Relaxed structures from a DFT study of an adatom of H on free-standing monolayer GaTe

They can include metastable forms and reference structures, such as a clean host or a free molecule. Learned potentials proposed many of the starting structures, and made any amorphous part.

A slab (Ga72HTe72, net moment 1 μB), relaxed in HSE06:
145
Lattice="24.5458 0 0 -12.2729 21.2573 0 0 0 21" pbc="T T F"
Te 4.086 2.399 7.393
Te 8.18 2.361 7.435
Te 12.274 2.36 7.44
Te 6.136 5.913 7.439
Te 10.227 5.907 7.44
Te 14.319 5.905 7.449
Te 8.18 9.453 7.445
Te -6.107 20.053 7.393
Te -2.038 20.072 7.439
Te 2.049 20.072 7.445
Te -0.005 2.341 7.496
Te 16.365 2.36 7.453
Te 20.454 2.359 7.463
Te -2.049 5.896 7.464
Te 2.036 5.903 7.455
Te 18.408 5.902 7.458
Te -4.096 9.445 7.462
Te -0.007 9.444 7.458
Te 4.085 9.448 7.45
Te 12.272 9.45 7.453
Te 16.361 9.447 7.458
Te -6.145 12.992 7.464
Te -2.052 12.986 7.458
Te 2.041 12.988 7.455
Te 6.134 12.992 7.457
Te 10.224 12.995 7.457
Te 14.316 12.991 7.463
Te -8.203 16.539 7.496
Te -4.097 16.526 7.455
Te -0.002 16.528 7.45
Te 4.091 16.531 7.457
Te 8.185 16.535 7.472
Te 12.281 16.544 7.507
Te -10.221 20.08 7.471
Te 6.139 20.071 7.457
Te 10.241 20.077 7.507
Ga 4.143 0.03 8.64
Ga 12.275 -0.001 8.693
Ga 20.445 0.002 8.722
Ga 2.054 3.541 8.706
Ga 6.13 3.545 8.679
Ga 10.226 3.542 8.688
Ga 14.315 3.541 8.698
Ga 18.406 3.541 8.711
Ga 22.492 3.54 8.726
Ga -0.005 7.084 8.712
Ga 4.088 7.084 8.698
Ga 8.182 7.089 8.693
Ga 12.27 7.084 8.698
Ga 16.361 7.084 8.707
Ga 20.452 7.082 8.713
Ga -2.05 10.626 8.712
Ga 2.041 10.626 8.706
Ga 6.133 10.626 8.702
Ga 10.224 10.629 8.703
Ga 14.315 10.627 8.711
Ga 18.405 10.628 8.713
Ga -4.095 14.168 8.712
Ga -0.005 14.169 8.707
Ga 4.086 14.168 8.708
Ga 8.179 14.169 8.715
Ga 12.27 14.162 8.722
Ga 16.358 14.166 8.726
Ga -6.134 17.723 8.706
Ga -2.048 17.713 8.698
Ga 2.042 17.713 8.702
Ga 6.132 17.713 8.715
Ga 10.221 17.71 8.743
Ga -4.093 21.25 8.679
Ga 4.089 21.254 8.703
Ga -10.226 17.744 8.759
Ga -12.246 21.243 8.759
Ga 4.13 0.022 11.102
Ga 12.27 -0.002 11.145
Ga 6.131 3.541 11.134
Ga 10.225 3.541 11.14
Ga 8.179 7.084 11.145
Ga -4.095 21.253 11.134
Ga 20.419 0 11.172
Ga 2.062 3.535 11.159
Ga 14.312 3.541 11.151
Ga 18.402 3.542 11.164
Ga 22.489 3.543 11.177
Ga -0.003 7.081 11.165
Ga 4.09 7.082 11.151
Ga 12.269 7.081 11.151
Ga 16.359 7.083 11.159
Ga 20.451 7.083 11.165
Ga -2.049 10.626 11.164
Ga 2.04 10.624 11.159
Ga 6.131 10.622 11.155
Ga 10.218 10.618 11.155
Ga 14.314 10.623 11.164
Ga 18.405 10.626 11.166
Ga 12.256 14.14 11.172
Ga -4.096 14.171 11.165
Ga -0.006 14.169 11.159
Ga 4.082 14.166 11.16
Ga 8.172 14.162 11.168
Ga 16.359 14.161 11.177
Ga -6.135 17.732 11.159
Ga -2.05 17.715 11.151
Ga 2.037 17.713 11.155
Ga 6.123 17.711 11.168
Ga 10.207 17.702 11.195
Ga 14.289 17.675 11.218
Ga 4.077 21.255 11.155
Ga 12.224 21.251 11.218
Te 0.003 2.373 12.424
Te 4.106 2.362 12.407
Te 8.177 2.359 12.382
Te 12.266 2.36 12.398
Te 16.354 2.359 12.408
Te 20.441 2.362 12.427
Te -2.05 5.907 12.423
Te 2.048 5.899 12.408
Te 6.139 5.901 12.394
Te 10.222 5.899 12.398
Te 14.312 5.901 12.406
Te 18.402 5.903 12.415
Te -4.095 9.445 12.416
Te -0.003 9.444 12.415
Te 4.087 9.441 12.407
Te 8.175 9.439 12.407
Te 12.266 9.44 12.408
Te 16.359 9.442 12.415
Te -6.137 12.985 12.423
Te -2.05 12.989 12.415
Te 2.038 12.986 12.412
Te 6.125 12.981 12.413
Te 10.21 12.968 12.421
Te 14.312 12.979 12.427
Te -8.171 16.53 12.424
Te -4.094 16.538 12.408
Te -0.008 16.533 12.407
Te 4.077 16.528 12.413
Te 8.158 16.519 12.431
Te 12.24 16.486 12.442
Te -6.129 20.089 12.407
Te -2.047 20.08 12.394
Te 2.035 20.075 12.407
Te 6.108 20.073 12.422
Te 10.17 20.071 12.442
Te -10.396 19.979 12.622
H 12.9 19.257 13.607

A slab (Ga72HTe72, net moment 1 μB), relaxed in HSE06:
145
Lattice="24.5458 0 0 -12.2729 21.2573 0 0 0 21" pbc="T T F"
Te 0.018 2.385 7.424
Te 20.439 2.385 7.424
Te 8.171 16.507 7.424
Te 12.285 16.508 7.425
Te -10.199 20.08 7.425
Te 6.109 20.08 7.424
Te 4.089 2.361 7.473
Te 8.19 2.361 7.464
Te 12.266 2.361 7.464
Te 16.367 2.361 7.472
Te -2.045 5.914 7.467
Te 2.051 5.912 7.48
Te 6.14 5.912 7.465
Te 10.228 5.905 7.477
Te 14.316 5.912 7.464
Te 18.405 5.912 7.48
Te -4.086 9.446 7.467
Te -0.004 9.446 7.467
Te 4.097 9.445 7.463
Te 8.178 9.441 7.464
Te 12.278 9.442 7.464
Te 16.36 9.445 7.463
Te -6.135 12.996 7.467
Te -2.045 12.991 7.478
Te 2.045 12.995 7.467
Te 6.134 12.983 7.48
Te 10.228 12.993 7.473
Te 14.322 12.984 7.48
Te -8.174 16.529 7.468
Te -4.094 16.531 7.467
Te 0.004 16.531 7.467
Te 4.084 16.529 7.467
Te -6.128 20.077 7.48
Te -2.045 20.082 7.463
Te 2.038 20.077 7.48
Te 10.228 20.077 7.604
Ga 0.08 0.047 8.673
Ga 4.1 0.001 8.72
Ga 8.194 0.008 8.725
Ga 12.262 0.007 8.725
Ga 16.356 0.001 8.719
Ga 20.376 0.046 8.672
Ga -2.045 3.539 8.704
Ga 6.146 3.548 8.724
Ga 10.228 3.542 8.725
Ga 14.311 3.548 8.724
Ga 2.051 3.55 8.72
Ga 18.405 3.55 8.719
Ga -4.089 7.092 8.724
Ga 0 7.092 8.724
Ga 4.104 7.093 8.725
Ga 8.182 7.086 8.725
Ga 12.274 7.086 8.725
Ga 16.352 7.093 8.725
Ga -6.138 10.628 8.724
Ga -2.045 10.626 8.725
Ga 2.048 10.628 8.723
Ga 6.138 10.615 8.725
Ga 10.228 10.619 8.724
Ga 14.318 10.615 8.725
Ga -8.176 14.17 8.725
Ga -4.093 14.173 8.725
Ga 0.003 14.173 8.725
Ga 4.086 14.169 8.724
Ga 8.179 14.164 8.719
Ga 12.277 14.164 8.719
Ga 10.228 17.623 8.672
Ga -10.23 17.717 8.705
Ga -6.131 17.711 8.724
Ga -2.045 17.717 8.723
Ga 2.041 17.711 8.724
Ga 6.141 17.717 8.704
Ga 0.259 0.15 11.118
Ga 20.197 0.149 11.117
Ga 10.228 17.416 11.118
Ga 4.125 0.007 11.178
Ga 8.199 0.008 11.179
Ga 12.257 0.008 11.178
Ga 16.331 0.007 11.177
Ga -2.045 3.548 11.174
Ga 6.149 3.55 11.185
Ga 10.228 3.543 11.179
Ga 14.308 3.55 11.185
Ga 2.069 3.57 11.178
Ga 18.387 3.569 11.177
Ga -4.09 7.094 11.177
Ga 0 7.094 11.177
Ga 4.107 7.097 11.178
Ga 8.182 7.086 11.179
Ga 12.274 7.086 11.179
Ga 16.35 7.096 11.178
Ga -6.137 10.628 11.185
Ga -2.045 10.627 11.179
Ga 2.047 10.628 11.184
Ga 6.135 10.611 11.178
Ga 10.228 10.615 11.185
Ga 14.321 10.611 11.178
Ga 8.171 14.139 11.177
Ga 12.284 14.139 11.178
Ga -8.174 14.168 11.177
Ga -4.093 14.173 11.179
Ga 0.003 14.173 11.178
Ga 4.084 14.168 11.176
Ga -10.224 17.712 11.175
Ga -6.129 17.71 11.177
Ga -2.045 17.716 11.184
Ga 2.039 17.71 11.176
Ga 6.133 17.712 11.174
Te 10.228 20.076 11.913
Te 4.089 2.361 12.434
Te 8.193 2.361 12.442
Te 12.263 2.361 12.441
Te 16.367 2.361 12.434
Te -2.045 5.913 12.434
Te 2.054 5.921 12.427
Te 6.141 5.915 12.442
Te 10.228 5.905 12.427
Te 14.315 5.915 12.441
Te 18.403 5.92 12.427
Te -4.084 9.445 12.439
Te -0.006 9.445 12.439
Te 4.097 9.445 12.444
Te 8.176 9.439 12.441
Te 12.28 9.439 12.442
Te 16.359 9.445 12.444
Te -6.135 12.998 12.439
Te -2.045 12.991 12.426
Te 2.046 12.998 12.439
Te 6.127 12.977 12.426
Te 10.228 12.993 12.434
Te 14.328 12.977 12.427
Te -8.175 16.53 12.434
Te -4.096 16.53 12.439
Te 0.007 16.53 12.439
Te 4.085 16.529 12.433
Te -6.119 20.076 12.427
Te -2.045 20.083 12.444
Te 2.029 20.075 12.426
Te 0.025 2.394 12.471
Te 20.431 2.393 12.47
Te 8.168 16.496 12.471
Te 12.288 16.496 12.471
Te -10.187 20.083 12.471
Te 6.098 20.083 12.47
H 10.226 20.078 13.576

A slab (Ga72HTe72, net moment 1 μB), relaxed in HSE06:
145
Lattice="24.5458 0 0 -12.2729 21.2573 0 0 0 21" pbc="T T F"
Te 8.176 2.365 7.445
Te 12.267 2.365 7.431
Te 16.362 2.365 7.426
Te 20.456 2.408 7.383
Te -2.041 5.907 7.448
Te 10.222 5.91 7.44
Te 14.314 5.911 7.431
Te 18.404 5.918 7.432
Te -4.09 9.453 7.442
Te 12.269 9.455 7.445
Te 16.36 9.458 7.437
Te -6.139 12.997 7.449
Te -2.046 12.992 7.446
Te 14.316 13 7.449
Te -4.096 16.536 7.449
Te -0.002 16.533 7.442
Te 4.093 16.531 7.448
Te -6.145 20.076 7.449
Te -2.055 20.077 7.437
Te 2.033 20.077 7.431
Te 6.099 20.056 7.383
Te 0.001 2.344 7.493
Te 4.086 2.365 7.457
Te 2.043 5.901 7.457
Te 6.133 5.907 7.451
Te 0.002 9.448 7.45
Te 4.091 9.45 7.454
Te 8.18 9.452 7.451
Te 2.047 12.991 7.45
Te 6.14 12.997 7.457
Te 10.224 12.996 7.456
Te -8.191 16.54 7.464
Te 8.2 16.546 7.493
Te 12.258 16.552 7.504
Te -10.249 20.082 7.504
Te 10.215 20.085 7.467
Ga 20.392 0.039 8.628
Ga 4.095 0.007 8.714
Ga 8.178 0.002 8.695
Ga 12.265 0.003 8.684
Ga 2.049 3.545 8.721
Ga 6.135 3.546 8.703
Ga 10.226 3.546 8.69
Ga 14.315 3.547 8.679
Ga 18.412 3.549 8.672
Ga 22.487 3.545 8.7
Ga -4.094 7.089 8.69
Ga -0.001 7.088 8.705
Ga 4.089 7.087 8.705
Ga 8.18 7.089 8.699
Ga 12.271 7.088 8.69
Ga 16.358 7.094 8.685
Ga -6.138 10.631 8.694
Ga -2.046 10.631 8.698
Ga 2.044 10.631 8.704
Ga 6.136 10.633 8.705
Ga 10.226 10.631 8.703
Ga 14.317 10.634 8.695
Ga -8.184 14.174 8.706
Ga -4.091 14.173 8.699
Ga 0 14.174 8.698
Ga 4.09 14.174 8.705
Ga 8.183 14.171 8.719
Ga 12.27 14.167 8.714
Ga -10.225 17.714 8.739
Ga -6.137 17.718 8.707
Ga -2.046 17.718 8.694
Ga 2.043 17.718 8.69
Ga 6.129 17.728 8.699
Ga 4.088 21.255 8.671
Ga 10.22 17.753 8.759
Ga 12.238 21.247 8.757
Ga 8.191 0.002 11.147
Ga 12.27 0.003 11.136
Ga 16.364 0 11.126
Ga 20.413 0.024 11.09
Ga 10.229 3.546 11.142
Ga 14.317 3.546 11.131
Ga 18.413 3.544 11.127
Ga 12.272 7.086 11.142
Ga 16.361 7.088 11.137
Ga 20.451 7.086 11.143
Ga -6.135 10.626 11.147
Ga 14.323 10.622 11.147
Ga -2.041 17.718 11.146
Ga 2.045 17.72 11.142
Ga 4.123 0.006 11.164
Ga 2.053 3.548 11.173
Ga 6.139 3.547 11.156
Ga 22.478 3.538 11.154
Ga -0.003 7.085 11.158
Ga 4.09 7.088 11.158
Ga 8.182 7.087 11.151
Ga -2.045 10.629 11.151
Ga 2.044 10.631 11.156
Ga 6.136 10.631 11.158
Ga 10.226 10.627 11.156
Ga 12.285 14.142 11.164
Ga -8.176 14.166 11.16
Ga -4.087 14.171 11.152
Ga 0.001 14.174 11.15
Ga 4.091 14.176 11.158
Ga 8.183 14.166 11.171
Ga -10.209 17.705 11.19
Ga -6.127 17.716 11.16
Ga 6.13 17.738 11.153
Ga 10.254 17.681 11.218
Ga -12.229 21.254 11.216
Te -0.007 2.378 12.419
Te 4.101 2.366 12.42
Te 8.188 2.364 12.399
Te 12.276 2.365 12.389
Te 16.364 2.364 12.373
Te 20.436 2.363 12.4
Te -2.053 5.904 12.401
Te 2.046 5.912 12.417
Te 6.138 5.908 12.407
Te 10.229 5.906 12.398
Te 14.318 5.904 12.389
Te 18.402 5.906 12.385
Te -4.091 9.446 12.399
Te -0.002 9.449 12.407
Te 8.181 9.447 12.407
Te 12.276 9.444 12.4
Te 16.366 9.443 12.398
Te 4.09 9.451 12.409
Te -6.129 12.985 12.404
Te -2.043 12.991 12.403
Te 2.044 12.994 12.407
Te 6.132 12.99 12.416
Te 10.229 12.983 12.42
Te 14.332 12.973 12.414
Te -8.16 16.523 12.425
Te -4.081 16.533 12.404
Te 0.003 16.538 12.398
Te 4.089 16.543 12.4
Te 8.166 16.535 12.419
Te 12.304 16.487 12.436
Te -10.171 20.075 12.435
Te -6.113 20.077 12.414
Te -2.04 20.08 12.398
Te 2.042 20.085 12.385
Te 6.125 20.095 12.4
Te 10.394 19.983 12.625
H 11.635 19.266 13.617

A slab (Ga72HTe72, charge -1), relaxed in HSE06:
145
Lattice="24.5458 0 0 -12.2729 21.2573 0 0 0 21" pbc="T T F"
Te 20.45 2.419 7.394
Te 6.085 20.052 7.393
Te 4.074 2.361 7.526
Te 8.166 2.365 7.504
Te 12.259 2.367 7.479
Te 16.361 2.363 7.47
Te -2.042 5.899 7.506
Te 2.035 5.892 7.523
Te 6.125 5.906 7.515
Te 10.214 5.913 7.497
Te 14.307 5.914 7.479
Te 18.396 5.924 7.478
Te 0 9.447 7.508
Te 4.088 9.45 7.518
Te -4.093 9.453 7.495
Te 8.175 9.457 7.515
Te 12.262 9.46 7.504
Te 16.354 9.467 7.485
Te -6.145 13 7.508
Te -2.049 12.993 7.503
Te 2.046 12.991 7.508
Te 6.143 13.006 7.523
Te 10.22 13.006 7.526
Te 14.308 13.01 7.513
Te -8.204 16.547 7.547
Te -4.104 16.536 7.508
Te -0.006 16.532 7.495
Te 4.098 16.533 7.505
Te -6.158 20.076 7.513
Te -2.067 20.076 7.485
Te 2.022 20.079 7.477
Te -0.012 2.319 7.597
Te 8.213 16.566 7.597
Te 12.245 16.571 7.606
Te -10.274 20.082 7.606
Te 10.176 20.107 7.566
Ga 12.259 0 8.729
Ga 10.222 3.545 8.741
Ga 14.321 3.541 8.721
Ga 18.43 3.54 8.709
Ga 12.269 7.089 8.741
Ga 16.357 7.098 8.729
Ga 20.448 7.081 8.738
Ga 14.314 10.641 8.749
Ga 18.404 10.63 8.745
Ga -2.049 17.719 8.745
Ga 2.047 17.722 8.737
Ga 4.104 21.241 8.709
Ga -4.104 21.255 8.749
Ga 4.08 0.003 8.793
Ga 20.305 0.086 8.816
Ga 2.032 3.535 8.796
Ga 6.121 3.54 8.765
Ga 22.449 3.527 8.764
Ga -0.012 7.082 8.764
Ga 4.077 7.083 8.766
Ga 8.173 7.091 8.757
Ga -2.05 10.628 8.752
Ga 2.039 10.633 8.762
Ga 6.132 10.642 8.766
Ga 10.222 10.643 8.765
Ga -4.095 14.174 8.756
Ga -0.002 14.175 8.752
Ga 4.088 14.184 8.764
Ga 8.182 14.188 8.796
Ga 12.265 14.18 8.792
Ga 16.356 14.175 8.773
Ga -6.143 17.719 8.773
Ga 14.309 17.72 8.841
Ga 6.125 17.767 8.763
Ga 10.218 17.806 8.879
Ga 12.189 21.219 8.88
Ga 2.035 3.536 11.246
Ga 6.128 3.541 11.218
Ga 10.23 3.543 11.194
Ga 14.328 3.537 11.171
Ga 18.447 3.513 11.165
Ga 22.436 3.517 11.221
Ga -0.015 7.08 11.216
Ga 4.079 7.085 11.219
Ga 8.176 7.089 11.209
Ga 12.274 7.083 11.194
Ga 16.366 7.086 11.181
Ga 20.446 7.075 11.191
Ga -2.049 10.626 11.205
Ga 2.038 10.633 11.214
Ga 6.132 10.64 11.219
Ga 10.225 10.637 11.218
Ga 14.325 10.623 11.201
Ga 18.41 10.62 11.198
Ga -8.175 14.159 11.225
Ga -4.088 14.17 11.208
Ga 0.001 14.176 11.205
Ga 4.089 14.188 11.216
Ga 8.183 14.184 11.246
Ga 12.289 14.159 11.242
Ga -6.122 17.715 11.226
Ga -2.038 17.718 11.198
Ga 2.05 17.727 11.19
Ga 6.126 17.783 11.221
Ga -8.163 21.249 11.242
Ga 4.135 21.239 11.165
Ga -4.082 21.255 11.201
Ga 0 21.255 11.18
Ga -10.206 17.702 11.296
Ga 10.279 17.715 11.345
Ga 8.425 21.116 11.282
Ga -12.248 21.213 11.345
Te 12.278 2.364 12.429
Te 16.371 2.358 12.4
Te 10.227 5.905 12.447
Te 14.319 5.899 12.429
Te 18.395 5.895 12.416
Te -4.094 9.439 12.446
Te 12.275 9.442 12.45
Te 16.365 9.44 12.447
Te 0.006 16.541 12.445
Te -2.038 20.08 12.447
Te 2.046 20.094 12.416
Te -0.026 2.377 12.483
Te 4.098 2.365 12.487
Te 8.188 2.363 12.45
Te 20.421 2.358 12.471
Te -2.061 5.902 12.452
Te 2.037 5.912 12.478
Te 6.134 5.908 12.463
Te -0.006 9.449 12.461
Te 8.178 9.448 12.463
Te 4.086 9.451 12.463
Te -6.124 12.975 12.46
Te -2.043 12.989 12.455
Te 2.041 12.995 12.461
Te 6.126 12.994 12.478
Te 10.228 12.983 12.487
Te 14.335 12.96 12.475
Te -8.139 16.509 12.495
Te -4.071 16.53 12.46
Te 4.085 16.548 12.452
Te 8.156 16.549 12.482
Te -6.102 20.077 12.475
Te 6.122 20.107 12.471
Te 12.33 16.465 12.55
Te -10.139 20.061 12.551
Te 10.543 19.894 12.864
H 11.963 19.077 13.607

A slab (Ga72HTe72, charge -1), relaxed in HSE06:
145
Lattice="24.5458 0 0 -12.2729 21.2573 0 0 0 21" pbc="T T F"
Te 4.094 2.41 7.417
Te -6.095 20.058 7.417
Te 8.182 2.365 7.481
Te 12.283 2.367 7.486
Te 16.378 2.366 7.507
Te 20.47 2.362 7.527
Te -2.037 5.893 7.527
Te 2.041 5.899 7.513
Te 6.146 5.922 7.488
Te 10.235 5.915 7.486
Te 14.329 5.913 7.5
Te 18.419 5.907 7.517
Te -0.001 9.447 7.515
Te -4.089 9.451 7.522
Te 4.091 9.453 7.502
Te 8.189 9.465 7.493
Te 12.281 9.461 7.509
Te 16.368 9.459 7.518
Te -6.145 13.007 7.528
Te -2.048 12.993 7.515
Te 2.047 12.993 7.51
Te 6.143 13.001 7.514
Te 10.235 13.009 7.518
Te 14.324 13.008 7.531
Te -4.1 16.535 7.514
Te 0.003 16.534 7.502
Te 4.101 16.537 7.513
Te -2.027 20.079 7.487
Te 2.062 20.077 7.492
Te 6.154 20.076 7.516
Te 0.011 2.322 7.599
Te 8.203 16.547 7.554
Te -8.213 16.566 7.6
Te 12.296 16.568 7.609
Te -10.184 20.103 7.572
Te 10.268 20.081 7.608
Ga 12.283 0.001 8.738
Ga 6.116 3.54 8.722
Ga 10.223 3.543 8.729
Ga 14.321 3.545 8.745
Ga 4.095 7.082 8.747
Ga 8.186 7.097 8.738
Ga 12.275 7.091 8.746
Ga -2.049 17.723 8.747
Ga -4.105 21.244 8.722
Ga 16.374 -0.001 8.753
Ga 20.461 0.004 8.795
Ga 4.222 0.078 8.837
Ga -2.034 3.536 8.799
Ga 2.092 3.529 8.773
Ga 18.423 3.541 8.767
Ga -4.08 7.084 8.77
Ga 0.01 7.082 8.77
Ga 16.37 7.092 8.76
Ga -6.134 10.643 8.771
Ga -2.041 10.633 8.767
Ga 2.048 10.629 8.758
Ga 6.14 10.631 8.752
Ga 10.229 10.641 8.755
Ga 14.322 10.644 8.769
Ga -8.184 14.189 8.801
Ga -4.09 14.185 8.771
Ga 0 14.176 8.758
Ga 4.093 14.175 8.761
Ga 8.188 14.175 8.779
Ga 12.278 14.179 8.799
Ga 2.047 17.719 8.751
Ga 6.141 17.721 8.778
Ga -6.126 17.766 8.773
Ga 10.235 17.721 8.85
Ga -10.222 17.8 8.882
Ga -12.199 21.223 8.881
Ga 12.272 -0.001 11.189
Ga 16.356 -0.002 11.205
Ga -2.037 3.538 11.249
Ga 2.105 3.52 11.23
Ga 6.101 3.517 11.178
Ga 10.218 3.539 11.181
Ga 14.316 3.545 11.197
Ga 18.418 3.542 11.22
Ga -4.081 7.086 11.223
Ga 0.012 7.08 11.223
Ga 4.097 7.077 11.2
Ga 8.178 7.087 11.19
Ga 12.272 7.086 11.198
Ga 16.368 7.09 11.212
Ga -6.134 10.64 11.223
Ga -2.04 10.634 11.219
Ga 2.047 10.627 11.211
Ga 6.135 10.622 11.205
Ga 10.22 10.624 11.207
Ga 14.32 10.639 11.221
Ga -4.091 14.188 11.224
Ga -0.002 14.177 11.211
Ga 4.087 14.171 11.214
Ga 8.174 14.161 11.231
Ga 12.255 14.165 11.249
Ga -2.051 17.727 11.2
Ga 2.038 17.72 11.204
Ga 6.122 17.717 11.23
Ga -6.127 17.781 11.23
Ga -4.13 21.243 11.178
Ga 8.169 21.248 11.245
Ga -8.183 14.186 11.251
Ga 10.209 17.705 11.305
Ga 14.267 17.713 11.348
Ga -8.419 21.119 11.307
Ga 12.245 21.216 11.346
Te 8.177 2.361 12.414
Te 12.269 2.365 12.437
Te 6.149 5.898 12.429
Te 10.227 5.902 12.437
Te -2.045 20.094 12.428
Te 0.022 2.379 12.488
Te 4.122 2.361 12.48
Te 16.358 2.364 12.453
Te 20.447 2.366 12.489
Te -2.041 5.913 12.482
Te 2.058 5.905 12.461
Te 14.318 5.906 12.451
Te 18.41 5.908 12.465
Te 4.093 9.442 12.453
Te 8.18 9.442 12.454
Te 12.27 9.444 12.455
Te 16.366 9.449 12.467
Te -4.088 9.452 12.468
Te 0.004 9.451 12.467
Te -6.128 12.994 12.484
Te -2.042 12.995 12.467
Te 2.041 12.99 12.46
Te 6.123 12.977 12.466
Te 10.21 12.962 12.48
Te 14.317 12.984 12.491
Te -8.157 16.549 12.49
Te -4.086 16.547 12.461
Te -0.005 16.541 12.453
Te 4.071 16.532 12.465
Te 8.138 16.511 12.5
Te -6.12 20.107 12.481
Te 2.039 20.081 12.453
Te 6.103 20.08 12.478
Te 12.217 16.47 12.561
Te 10.145 20.062 12.559
Te -10.545 19.894 12.861
H 12.563 19.071 13.583

A slab (Ga72HTe72, charge +1), relaxed in rev-vdW-DF2:
145
Lattice="24.6431 0 0 -12.3216 21.3416 0 0 0 21" pbc="T T F"
Te 0.008 2.403 7.413
Te 8.217 2.372 7.45
Te 20.527 2.402 7.413
Te 6.163 5.929 7.45
Te -4.108 9.488 7.45
Te 0 9.488 7.45
Te 4.106 9.485 7.449
Te 8.214 9.482 7.45
Te 16.429 9.485 7.45
Te 8.191 16.575 7.413
Te 12.345 16.575 7.414
Te -10.236 20.147 7.413
Te 6.129 20.147 7.415
Te -6.15 20.156 7.45
Te -2.054 20.155 7.45
Te 4.112 2.374 7.459
Te 12.319 2.372 7.45
Te 16.424 2.373 7.46
Te -2.054 5.935 7.453
Te 2.059 5.936 7.45
Te 10.268 5.928 7.451
Te 14.372 5.929 7.45
Te 18.476 5.936 7.45
Te 12.321 9.482 7.45
Te -6.159 13.04 7.45
Te -2.054 13.042 7.451
Te 2.051 13.04 7.45
Te 6.156 13.032 7.451
Te 10.268 13.036 7.459
Te 14.379 13.032 7.451
Te -8.208 16.595 7.453
Te -4.105 16.597 7.45
Te -0.003 16.597 7.45
Te 4.101 16.595 7.454
Te 2.043 20.156 7.451
Te 10.268 20.155 7.563
Ga 0.076 0.043 8.663
Ga 4.126 0 8.725
Ga 8.223 0.005 8.732
Ga 12.312 0.005 8.732
Ga 16.409 0 8.727
Ga 20.461 0.044 8.665
Ga -2.054 3.562 8.708
Ga 2.063 3.572 8.726
Ga 6.172 3.563 8.733
Ga 10.268 3.56 8.733
Ga 14.363 3.564 8.733
Ga 18.473 3.572 8.726
Ga -4.113 7.122 8.729
Ga 0.006 7.121 8.729
Ga 4.117 7.119 8.732
Ga 8.217 7.112 8.732
Ga 12.318 7.112 8.733
Ga 16.419 7.119 8.732
Ga -6.162 10.67 8.732
Ga -2.054 10.672 8.731
Ga 2.054 10.67 8.732
Ga 6.161 10.66 8.732
Ga 10.268 10.657 8.733
Ga 14.375 10.66 8.732
Ga -8.211 14.218 8.73
Ga -4.105 14.226 8.731
Ga -0.002 14.226 8.731
Ga 4.103 14.218 8.73
Ga 8.206 14.211 8.726
Ga 12.33 14.211 8.727
Ga 10.268 17.697 8.664
Ga -10.263 17.782 8.709
Ga -6.151 17.786 8.729
Ga -2.054 17.785 8.732
Ga 2.043 17.785 8.73
Ga 6.156 17.781 8.709
Ga 0.267 0.155 11.11
Ga 20.268 0.154 11.112
Ga 10.268 17.476 11.111
Ga 4.15 0.006 11.187
Ga 8.227 0.006 11.189
Ga 12.309 0.006 11.189
Ga 16.386 0.006 11.188
Ga -2.053 3.569 11.166
Ga 2.081 3.59 11.187
Ga 6.176 3.565 11.189
Ga 10.268 3.56 11.19
Ga 14.36 3.565 11.19
Ga 18.455 3.59 11.187
Ga -4.114 7.123 11.186
Ga 0.006 7.123 11.185
Ga 4.119 7.122 11.189
Ga 8.218 7.111 11.19
Ga 12.318 7.112 11.19
Ga 16.416 7.122 11.189
Ga -6.162 10.67 11.19
Ga -2.054 10.673 11.188
Ga 2.054 10.67 11.19
Ga 6.16 10.656 11.189
Ga 10.268 10.652 11.19
Ga 14.376 10.656 11.189
Ga -8.209 14.217 11.186
Ga -4.105 14.226 11.188
Ga -0.002 14.226 11.188
Ga 4.102 14.217 11.187
Ga 8.199 14.187 11.188
Ga 12.337 14.188 11.188
Ga -10.258 17.778 11.168
Ga -6.149 17.785 11.186
Ga -2.054 17.785 11.19
Ga 2.042 17.785 11.186
Ga 6.15 17.779 11.168
Te 10.269 20.156 11.903
Te 0.008 2.41 12.488
Te 4.114 2.375 12.465
Te 8.218 2.372 12.474
Te 12.318 2.372 12.474
Te 16.421 2.375 12.466
Te 20.528 2.41 12.487
Te -2.054 5.926 12.456
Te 2.061 5.943 12.472
Te 6.164 5.93 12.473
Te 10.268 5.928 12.473
Te 14.372 5.93 12.474
Te 18.475 5.943 12.472
Te -4.106 9.487 12.47
Te -0.002 9.486 12.471
Te 4.106 9.485 12.473
Te 8.213 9.481 12.474
Te 12.322 9.481 12.474
Te 16.43 9.485 12.474
Te -6.158 13.042 12.471
Te -2.054 13.041 12.47
Te 2.051 13.042 12.471
Te 6.151 13.027 12.473
Te 10.268 13.033 12.465
Te 14.385 13.027 12.473
Te -8.216 16.6 12.457
Te -4.106 16.596 12.471
Te -0.001 16.596 12.471
Te 4.109 16.6 12.457
Te 8.185 16.573 12.488
Te 12.351 16.573 12.489
Te -10.231 20.143 12.486
Te 6.123 20.143 12.489
Te -6.144 20.154 12.472
Te -2.054 20.154 12.473
Te 2.036 20.154 12.473
H 10.271 20.154 13.587
